Relaxed structures from a DFT study of SiH2N(C(CH3)(NCH(CH3)2))(CH(CH3)2) adsorbed on Si-terminated CoSi2(111)

They can include metastable forms and reference structures, such as a clean host or a free molecule. Learned potentials proposed many of the starting structures, and made any amorphous part.

A slab (C8Co48H19N2Si97), relaxed in rev-vdW-DF2 with the first 72 atoms held:
174
Lattice="13.1029 0 0 -6.5515 11.3475 0 0 0 30" pbc="T T F"
Si 4.368 0 6
Si 10.919 0 6
Si 1.092 1.891 6
Si 7.643 1.891 6
Si -2.184 3.783 6
Si 4.368 3.783 6
Si 1.092 5.674 6
Si 7.643 5.674 6
Si -2.184 7.565 6
Si 4.368 7.565 6
Si -5.46 9.456 6
Si 1.092 9.456 6
Co 2.184 0 6.772
Co 8.735 0 6.772
Co -1.092 1.891 6.772
Co 5.46 1.891 6.772
Co 2.184 3.783 6.772
Co 8.735 3.783 6.772
Co -1.092 5.674 6.772
Co 5.459 5.674 6.772
Co -4.368 7.565 6.772
Co 2.184 7.565 6.772
Co -1.092 9.456 6.772
Co 5.459 9.456 6.772
Si 0 0 7.544
Si 6.551 0 7.544
Si 3.276 1.891 7.544
Si 9.827 1.891 7.544
Si 0 3.783 7.544
Si 6.551 3.783 7.544
Si -3.276 5.674 7.544
Si 3.276 5.674 7.544
Si 0 7.565 7.544
Si 6.551 7.565 7.544
Si -3.276 9.456 7.544
Si 3.276 9.456 7.544
Si 2.184 0 9.088
Si 8.735 0 9.088
Si -1.092 1.891 9.088
Si 5.46 1.891 9.088
Si 2.184 3.783 9.088
Si 8.735 3.783 9.088
Si -1.092 5.674 9.088
Si 5.459 5.674 9.088
Si -4.368 7.565 9.088
Si 2.184 7.565 9.088
Si -1.092 9.456 9.088
Si 5.459 9.456 9.088
Co 0 0 9.861
Co 6.551 0 9.861
Co 3.276 1.891 9.861
Co 9.827 1.891 9.861
Co 0 3.783 9.861
Co 6.551 3.783 9.861
Co -3.276 5.674 9.861
Co 3.276 5.674 9.861
Co 0 7.565 9.861
Co 6.551 7.565 9.861
Co -3.276 9.456 9.861
Co 3.276 9.456 9.861
Si 4.368 0 10.633
Si 10.919 0 10.633
Si 1.092 1.891 10.633
Si 7.643 1.891 10.633
Si -2.184 3.783 10.633
Si 4.368 3.783 10.633
Si 1.092 5.674 10.633
Si 7.643 5.674 10.633
Si -2.184 7.565 10.633
Si 4.368 7.565 10.633
Si -5.46 9.456 10.633
Si 1.092 9.456 10.633
Si 3.272 1.891 12.185
Si 9.834 1.877 12.187
Si 0.002 3.779 12.185
Si 6.556 3.776 12.182
Si -3.274 5.669 12.182
Si 3.287 5.691 12.188
Si -0.007 7.564 12.182
Si 6.553 7.564 12.182
Si -3.294 9.457 12.187
Si 3.273 9.458 12.185
Si -0.012 11.344 12.185
Si 6.549 11.341 12.181
Co 1.09 1.883 12.942
Co 7.645 1.883 12.934
Co -2.182 3.777 12.935
Co 4.371 3.785 12.928
Co 1.095 5.677 12.93
Co 7.645 5.667 12.928
Co -2.189 7.566 12.931
Co 1.083 9.453 12.931
Co -2.199 11.346 12.941
Co 4.381 7.59 12.959
Co 7.625 9.453 12.954
Co 4.376 11.331 12.958
Si 5.456 1.887 13.713
Si 12.014 1.883 13.714
Si 2.188 3.786 13.7
Si 8.737 3.773 13.711
Si -1.092 5.676 13.711
Si 5.463 5.677 13.708
Si 2.186 7.57 13.714
Si 8.732 7.563 13.71
Si -1.105 9.457 13.718
Si -4.384 11.343 13.741
Si 2.184 11.339 13.708
Si 5.467 9.47 13.798
Si 7.641 1.892 15.249
Si -2.189 3.797 15.245
Si 4.38 3.786 15.239
Si 1.093 5.688 15.242
Si 7.657 5.652 15.229
Si -2.185 7.571 15.246
Si 1.063 9.455 15.235
Si 10.949 0.001 15.29
Si 1.085 1.889 15.265
Si 4.387 7.591 15.27
Si 7.632 9.463 15.275
Si -2.211 11.343 15.258
Co -1.089 1.901 16.009
Co 5.46 1.882 16.015
Co 2.193 3.791 15.99
Co 8.736 3.781 16.019
Co -1.095 5.686 16.014
Co 5.46 5.679 16.006
Co 2.193 7.569 16.015
Co 8.736 7.56 16.001
Co -1.108 9.462 16.027
Co 2.181 11.34 15.997
Co -4.419 11.344 16.057
Co 5.489 9.507 16.233
Si 0.007 3.804 16.643
Si 6.589 7.508 16.647
Si 3.229 9.458 16.641
Si 3.287 1.901 16.654
Si 9.825 1.894 16.669
Si 6.548 3.78 16.702
Si -3.278 5.675 16.709
Si 3.276 5.671 16.688
Si 0.002 7.573 16.709
Si -3.289 9.462 16.706
Si 0.001 11.342 16.701
Si -0.007 0.09 17.014
H 1.535 1.655 18.335
Si 5.495 9.162 18.476
N -0.092 0.56 18.888
H 4.688 8.001 18.987
H 9.042 0.678 19.211
H 6.832 9.109 19.17
C 1.031 1.454 19.295
H 2.93 9.539 19.293
H -0.234 3.246 19.424
N 4.72 10.504 19.468
H 1.506 3.526 19.581
H -4.184 11.124 19.626
C 12.022 0.232 19.734
C 0.691 2.841 19.86
C 3.377 10.218 20.046
C 8.981 0.069 20.125
C 2.041 0.688 20.148
H 1.399 11.04 20.197
H 2.926 1.319 20.328
H 11.365 2.008 20.777
H 9.158 0.713 20.996
C 11.783 1.016 20.996
H 0.603 2.862 20.955
H 1.624 0.398 21.125
H 4.099 8.538 21.232
C 3.453 9.419 21.351
H -0.374 1.159 21.529
H 2.446 9.07 21.623
H 11.104 0.482 21.661
H 3.838 10.019 22.188

A slab (C8Co48H19N2Si97), relaxed in rev-vdW-DF2 with the first 72 atoms held:
174
Lattice="13.1029 0 0 -6.5515 11.3475 0 0 0 30" pbc="T T F"
Si 4.368 0 6
Si 10.919 0 6
Si 1.092 1.891 6
Si 7.643 1.891 6
Si -2.184 3.783 6
Si 4.368 3.783 6
Si 1.092 5.674 6
Si 7.643 5.674 6
Si -2.184 7.565 6
Si 4.368 7.565 6
Si -5.46 9.456 6
Si 1.092 9.456 6
Co 2.184 0 6.772
Co 8.735 0 6.772
Co -1.092 1.891 6.772
Co 5.46 1.891 6.772
Co 2.184 3.783 6.772
Co 8.735 3.783 6.772
Co -1.092 5.674 6.772
Co 5.459 5.674 6.772
Co -4.368 7.565 6.772
Co 2.184 7.565 6.772
Co -1.092 9.456 6.772
Co 5.459 9.456 6.772
Si 0 0 7.544
Si 6.551 0 7.544
Si 3.276 1.891 7.544
Si 9.827 1.891 7.544
Si 0 3.783 7.544
Si 6.551 3.783 7.544
Si -3.276 5.674 7.544
Si 3.276 5.674 7.544
Si 0 7.565 7.544
Si 6.551 7.565 7.544
Si -3.276 9.456 7.544
Si 3.276 9.456 7.544
Si 2.184 0 9.088
Si 8.735 0 9.088
Si -1.092 1.891 9.088
Si 5.46 1.891 9.088
Si 2.184 3.783 9.088
Si 8.735 3.783 9.088
Si -1.092 5.674 9.088
Si 5.459 5.674 9.088
Si -4.368 7.565 9.088
Si 2.184 7.565 9.088
Si -1.092 9.456 9.088
Si 5.459 9.456 9.088
Co 0 0 9.861
Co 6.551 0 9.861
Co 3.276 1.891 9.861
Co 9.827 1.891 9.861
Co 0 3.783 9.861
Co 6.551 3.783 9.861
Co -3.276 5.674 9.861
Co 3.276 5.674 9.861
Co 0 7.565 9.861
Co 6.551 7.565 9.861
Co -3.276 9.456 9.861
Co 3.276 9.456 9.861
Si 4.368 0 10.633
Si 10.919 0 10.633
Si 1.092 1.891 10.633
Si 7.643 1.891 10.633
Si -2.184 3.783 10.633
Si 4.368 3.783 10.633
Si 1.092 5.674 10.633
Si 7.643 5.674 10.633
Si -2.184 7.565 10.633
Si 4.368 7.565 10.633
Si -5.46 9.456 10.633
Si 1.092 9.456 10.633
Si 6.556 0.006 12.177
Si 3.284 1.882 12.183
Si 9.833 1.891 12.179
Si 0.004 3.776 12.179
Si 6.564 3.808 12.185
Si -3.269 5.691 12.185
Si 3.27 5.669 12.18
Si -0.024 7.568 12.189
Si 6.55 7.567 12.183
Si -3.274 9.457 12.18
Si 3.257 9.457 12.184
Si -6.54 11.326 12.188
Co 1.097 1.882 12.927
Co 7.648 1.901 12.924
Co -2.181 3.786 12.924
Co 4.371 3.782 12.928
Co 1.085 5.672 12.927
Co 4.36 7.564 12.922
Co 1.067 9.461 12.947
Co -2.169 11.338 12.94
Co 4.37 11.342 12.928
Co 7.661 5.707 12.972
Co -2.206 7.583 12.992
Co -5.442 9.429 12.972
Si 8.736 0.003 13.708
Si -1.086 1.885 13.701
Si 5.468 1.899 13.706
Si 2.185 3.776 13.71
Si 8.744 3.79 13.704
Si -1.095 5.676 13.708
Si 5.456 5.676 13.705
Si 2.17 7.566 13.699
Si 5.455 9.45 13.704
Si -4.357 11.341 13.71
Si -4.367 7.567 13.83
Si -1.1 9.461 13.777
Si 4.388 0.025 15.239
Si 10.918 0.002 15.237
Si 1.101 1.892 15.238
Si 7.651 1.898 15.22
Si 4.354 3.772 15.238
Si 10.926 3.764 15.223
Si 1.1 5.653 15.226
Si 4.344 7.557 15.223
Si 7.644 5.682 15.286
Si -2.212 7.597 15.306
Si -5.448 9.449 15.282
Si 1.075 9.472 15.255
Co -1.089 1.898 16.006
Co 5.463 1.895 16.011
Co 2.177 3.779 16.025
Co 8.727 3.766 16.003
Co -1.098 5.685 16.002
Co 5.439 5.651 16.002
Co 2.176 7.572 16.002
Co 5.46 9.452 16.001
Co -4.349 11.342 16.009
Co 2.189 11.344 16.013
Co -1.119 9.467 16.201
Co 8.724 7.559 16.268
Si -0.01 0.024 16.643
Si 9.853 5.578 16.635
Si 0.033 7.529 16.609
Si 6.449 7.532 16.636
Si 6.597 0.07 16.678
Si 3.274 1.893 16.697
Si 9.833 1.891 16.697
Si -0.008 3.786 16.699
Si 6.547 3.774 16.7
Si 3.264 5.679 16.7
Si 3.283 9.452 16.686
Si -3.28 9.539 16.783
H -5.602 9.719 18.22
N -3.89 8.559 18.264
Si -0.989 9.559 18.443
C -5.024 9.242 19.027
H 0.042 5.973 19.115
C -3.078 7.756 19.083
H 0.357 9.448 19.089
H 8.446 6.309 19.24
H 6.728 7.506 19.233
H -1.671 10.669 19.193
N -1.824 8.081 19.314
H -3.889 11.075 19.348
H -3.041 5.657 19.541
H 0.971 7.43 19.557
C -3.694 6.528 19.706
C 7.097 8.369 19.806
C 0.232 6.702 19.917
C -4.468 10.343 19.926
H 6.22 8.998 20.023
C -1.061 7.359 20.389
H -5.308 10.873 20.402
H -3.829 9.934 20.725
H 0.674 6.163 20.769
H -3.834 6.644 20.793
H -1.708 6.558 20.761
H 7.502 8.019 20.766
H -0.163 9.156 21.26
C -0.833 8.336 21.549
H -1.782 8.768 21.898
H -0.37 7.793 22.385

A slab (C8Co48H19N2Si97), relaxed in rev-vdW-DF2 with the first 72 atoms held:
174
Lattice="13.1029 0 0 -6.5515 11.3475 0 0 0 30" pbc="T T F"
Si 4.368 0 6
Si 10.919 0 6
Si 1.092 1.891 6
Si 7.643 1.891 6
Si -2.184 3.783 6
Si 4.368 3.783 6
Si 1.092 5.674 6
Si 7.643 5.674 6
Si -2.184 7.565 6
Si 4.368 7.565 6
Si -5.46 9.456 6
Si 1.092 9.456 6
Co 2.184 0 6.772
Co 8.735 0 6.772
Co -1.092 1.891 6.772
Co 5.46 1.891 6.772
Co 2.184 3.783 6.772
Co 8.735 3.783 6.772
Co -1.092 5.674 6.772
Co 5.459 5.674 6.772
Co -4.368 7.565 6.772
Co 2.184 7.565 6.772
Co -1.092 9.456 6.772
Co 5.459 9.456 6.772
Si 0 0 7.544
Si 6.551 0 7.544
Si 3.276 1.891 7.544
Si 9.827 1.891 7.544
Si 0 3.783 7.544
Si 6.551 3.783 7.544
Si -3.276 5.674 7.544
Si 3.276 5.674 7.544
Si 0 7.565 7.544
Si 6.551 7.565 7.544
Si -3.276 9.456 7.544
Si 3.276 9.456 7.544
Si 2.184 0 9.088
Si 8.735 0 9.088
Si -1.092 1.891 9.088
Si 5.46 1.891 9.088
Si 2.184 3.783 9.088
Si 8.735 3.783 9.088
Si -1.092 5.674 9.088
Si 5.459 5.674 9.088
Si -4.368 7.565 9.088
Si 2.184 7.565 9.088
Si -1.092 9.456 9.088
Si 5.459 9.456 9.088
Co 0 0 9.861
Co 6.551 0 9.861
Co 3.276 1.891 9.861
Co 9.827 1.891 9.861
Co 0 3.783 9.861
Co 6.551 3.783 9.861
Co -3.276 5.674 9.861
Co 3.276 5.674 9.861
Co 0 7.565 9.861
Co 6.551 7.565 9.861
Co -3.276 9.456 9.861
Co 3.276 9.456 9.861
Si 4.368 0 10.633
Si 10.919 0 10.633
Si 1.092 1.891 10.633
Si 7.643 1.891 10.633
Si -2.184 3.783 10.633
Si 4.368 3.783 10.633
Si 1.092 5.674 10.633
Si 7.643 5.674 10.633
Si -2.184 7.565 10.633
Si 4.368 7.565 10.633
Si -5.46 9.456 10.633
Si 1.092 9.456 10.633
Si 3.287 1.909 12.188
Si 9.829 1.887 12.182
Si -0.007 3.782 12.182
Si 6.553 3.782 12.182
Si 3.273 5.675 12.185
Si 9.809 5.675 12.187
Si -0.012 7.562 12.186
Si 6.549 7.559 12.181
Si 3.282 9.441 12.187
Si -3.279 9.456 12.185
Si -6.549 11.345 12.185
Si 0.004 11.341 12.182
Co 4.371 0.002 12.928
Co 1.095 1.895 12.93
Co 7.646 1.885 12.928
Co 10.914 3.784 12.931
Co 1.083 5.67 12.931
Co -2.2 7.564 12.942
Co 1.093 9.448 12.935
Co 7.641 9.447 12.942
Co 4.369 11.342 12.935
Co 4.381 3.808 12.959
Co 7.625 5.671 12.953
Co 4.376 7.549 12.958
Si 2.188 0.003 13.699
Si -1.092 1.894 13.71
Si 5.463 1.894 13.707
Si 2.186 3.788 13.714
Si 8.732 3.78 13.709
Si -1.105 5.675 13.718
Si 2.184 7.557 13.71
Si 8.719 7.56 13.742
Si 5.462 9.449 13.713
Si -1.096 9.452 13.714
Si 2.185 11.338 13.711
Si 5.467 5.688 13.799
Si 4.38 0.003 15.239
Si 10.913 0.015 15.245
Si 1.094 1.907 15.242
Si 7.657 1.87 15.228
Si -2.184 3.79 15.246
Si 1.063 5.673 15.236
Si 1.089 9.457 15.249
Si 4.388 3.81 15.271
Si 7.633 5.681 15.274
Si -2.212 7.561 15.258
Si 4.397 7.567 15.29
Si 7.637 9.454 15.264
Co 2.193 0.009 15.989
Co -1.095 1.905 16.012
Co 5.46 1.897 16.005
Co 2.193 3.787 16.017
Co 8.737 3.778 16.001
Co -1.108 5.68 16.027
Co 2.181 7.558 15.999
Co -1.092 9.447 16.015
Co 5.462 9.467 16.008
Co 2.184 11.346 16.02
Co 8.682 7.562 16.061
Co 5.491 5.726 16.234
Si 0.007 0.023 16.638
Si 6.59 3.725 16.645
Si 3.23 5.676 16.644
Si 3.277 1.888 16.687
Si 9.825 1.893 16.708
Si 0.002 3.791 16.709
Si 9.814 5.68 16.706
Si 0.001 7.56 16.701
Si -3.266 9.466 16.657
Si 3.274 9.459 16.67
Si -0.004 11.345 16.702
Si 6.542 7.658 17.017
H -5.059 9.266 18.324
Si 5.508 5.376 18.476
N 6.446 8.134 18.889
H 4.712 4.209 18.989
H 6.849 5.332 19.163
H 2.475 8.196 19.225
H 2.949 5.718 19.311
C 7.549 9.057 19.287
H 6.243 10.82 19.408
N 4.727 6.708 19.476
H -4.177 7.414 19.626
H -5.127 11.141 19.565
C 5.465 7.793 19.738
C -5.926 10.438 19.846
C 3.391 6.404 20.061
C 2.428 7.59 20.142
C -4.521 8.322 20.14
H 1.403 7.2 20.222
H -3.651 8.975 20.308
H 4.786 9.558 20.789
H -6.014 10.461 20.941
H 2.601 8.24 21.009
C 5.221 8.571 21.003
H 8.178 8.034 21.123
H 4.142 4.737 21.245
C 3.484 5.608 21.366
H 6.167 8.729 21.53
H 2.483 5.245 21.643
H 4.555 8.026 21.671
H 3.864 6.214 22.201

A slab (C8Co48H19N2Si97), relaxed in rev-vdW-DF2 with the first 72 atoms held:
174
Lattice="13.1029 0 0 -6.5515 11.3475 0 0 0 30" pbc="T T F"
Si 4.368 0 6
Si 10.919 0 6
Si 1.092 1.891 6
Si 7.643 1.891 6
Si -2.184 3.783 6
Si 4.368 3.783 6
Si 1.092 5.674 6
Si 7.643 5.674 6
Si -2.184 7.565 6
Si 4.368 7.565 6
Si -5.46 9.456 6
Si 1.092 9.456 6
Co 2.184 0 6.772
Co 8.735 0 6.772
Co -1.092 1.891 6.772
Co 5.46 1.891 6.772
Co 2.184 3.783 6.772
Co 8.735 3.783 6.772
Co -1.092 5.674 6.772
Co 5.459 5.674 6.772
Co -4.368 7.565 6.772
Co 2.184 7.565 6.772
Co -1.092 9.456 6.772
Co 5.459 9.456 6.772
Si 0 0 7.544
Si 6.551 0 7.544
Si 3.276 1.891 7.544
Si 9.827 1.891 7.544
Si 0 3.783 7.544
Si 6.551 3.783 7.544
Si -3.276 5.674 7.544
Si 3.276 5.674 7.544
Si 0 7.565 7.544
Si 6.551 7.565 7.544
Si -3.276 9.456 7.544
Si 3.276 9.456 7.544
Si 2.184 0 9.088
Si 8.735 0 9.088
Si -1.092 1.891 9.088
Si 5.46 1.891 9.088
Si 2.184 3.783 9.088
Si 8.735 3.783 9.088
Si -1.092 5.674 9.088
Si 5.459 5.674 9.088
Si -4.368 7.565 9.088
Si 2.184 7.565 9.088
Si -1.092 9.456 9.088
Si 5.459 9.456 9.088
Co 0 0 9.861
Co 6.551 0 9.861
Co 3.276 1.891 9.861
Co 9.827 1.891 9.861
Co 0 3.783 9.861
Co 6.551 3.783 9.861
Co -3.276 5.674 9.861
Co 3.276 5.674 9.861
Co 0 7.565 9.861
Co 6.551 7.565 9.861
Co -3.276 9.456 9.861
Co 3.276 9.456 9.861
Si 4.368 0 10.633
Si 10.919 0 10.633
Si 1.092 1.891 10.633
Si 7.643 1.891 10.633
Si -2.184 3.783 10.633
Si 4.368 3.783 10.633
Si 1.092 5.674 10.633
Si 7.643 5.674 10.633
Si -2.184 7.565 10.633
Si 4.368 7.565 10.633
Si -5.46 9.456 10.633
Si 1.092 9.456 10.633
Si 3.279 1.893 12.182
Si 9.838 1.873 12.188
Si 0.004 3.788 12.181
Si 6.553 3.78 12.187
Si 3.285 5.689 12.188
Si 9.824 5.673 12.184
Si -0.008 7.564 12.184
Si 6.547 7.566 12.181
Si -3.295 9.452 12.187
Si 3.275 9.453 12.182
Si -6.55 11.346 12.184
Si -0.005 11.343 12.181
Co 1.095 1.897 12.927
Co 7.647 1.883 12.93
Co -2.181 3.781 12.928
Co 4.37 3.786 12.934
Co 1.095 5.678 12.935
Co 7.638 5.678 12.942
Co -2.193 7.564 12.941
Co 1.087 9.454 12.93
Co -2.189 11.341 12.931
Co 4.375 7.583 12.963
Co 7.621 9.455 12.959
Co 4.381 11.322 12.956
Si 2.178 0 13.703
Si -1.089 1.888 13.704
Si 5.459 1.888 13.709
Si 2.189 3.792 13.715
Si 8.738 3.777 13.696
Si -1.091 5.674 13.716
Si 5.461 5.681 13.72
Si 2.184 7.568 13.716
Si 8.723 7.564 13.72
Si -1.1 9.454 13.716
Si 2.185 11.337 13.713
Si 5.465 9.444 13.803
Si 1.108 1.919 15.229
Si 7.647 1.875 15.241
Si -2.171 3.783 15.241
Si 4.366 3.783 15.245
Si 1.093 5.674 15.249
Si 1.068 9.455 15.232
Si -2.182 11.342 15.244
Si 7.647 5.681 15.271
Si -2.181 7.565 15.254
Si 4.388 7.573 15.294
Si 7.631 9.437 15.285
Si 4.376 11.326 15.265
Co 2.182 0.005 15.992
Co -1.088 1.886 16
Co 5.456 1.879 16.01
Co 2.189 3.788 16.025
Co 8.746 3.769 15.984
Co -1.085 5.674 16.021
Co 5.467 5.675 16.018
Co 2.18 7.566 16.009
Co 8.726 7.568 16.018
Co -1.096 9.453 16.024
Co 2.193 11.338 16.017
Co 5.486 9.427 16.248
Si 0.025 0.045 16.613
Si 6.559 3.757 16.631
Si 3.278 1.893 16.696
Si 9.834 1.891 16.684
Si 0.001 3.777 16.708
Si -3.266 5.666 16.668
Si 3.278 5.678 16.691
Si 0.003 7.567 16.71
Si 3.214 9.447 16.665
Si -3.277 9.46 16.692
Si 0.004 11.341 16.704
Si 6.562 7.486 16.949
Si 5.266 9.668 18.502
H 5.799 5.509 18.679
N 6.8 7.278 18.793
H 1.56 0.615 18.984
H 8.367 5.02 18.974
H 4.783 10.989 19.023
H 4.451 8.643 19.241
C 6.442 5.974 19.446
H -0.098 0.985 19.535
N 6.853 9.488 19.49
C 7.341 8.256 19.57
H 7.159 3.958 19.706
C 7.574 4.978 19.733
C 0.88 0.59 19.846
H -3.742 8.556 20.147
H 8.798 6.9 20.373
C -5.768 10.536 20.439
H 4.709 6.835 20.456
C 8.503 7.944 20.473
H 1.284 1.263 20.617
H 8.018 5.118 20.731
C 5.58 6.206 20.687
H -4.751 10.254 20.741
H 5.22 5.237 21.062
H 5.405 10.817 21.405
H 6.154 6.681 21.5
H 8.305 8.174 21.529
C 6.427 10.515 21.675
H 6.38 9.513 22.127
H -6.298 11.22 22.428
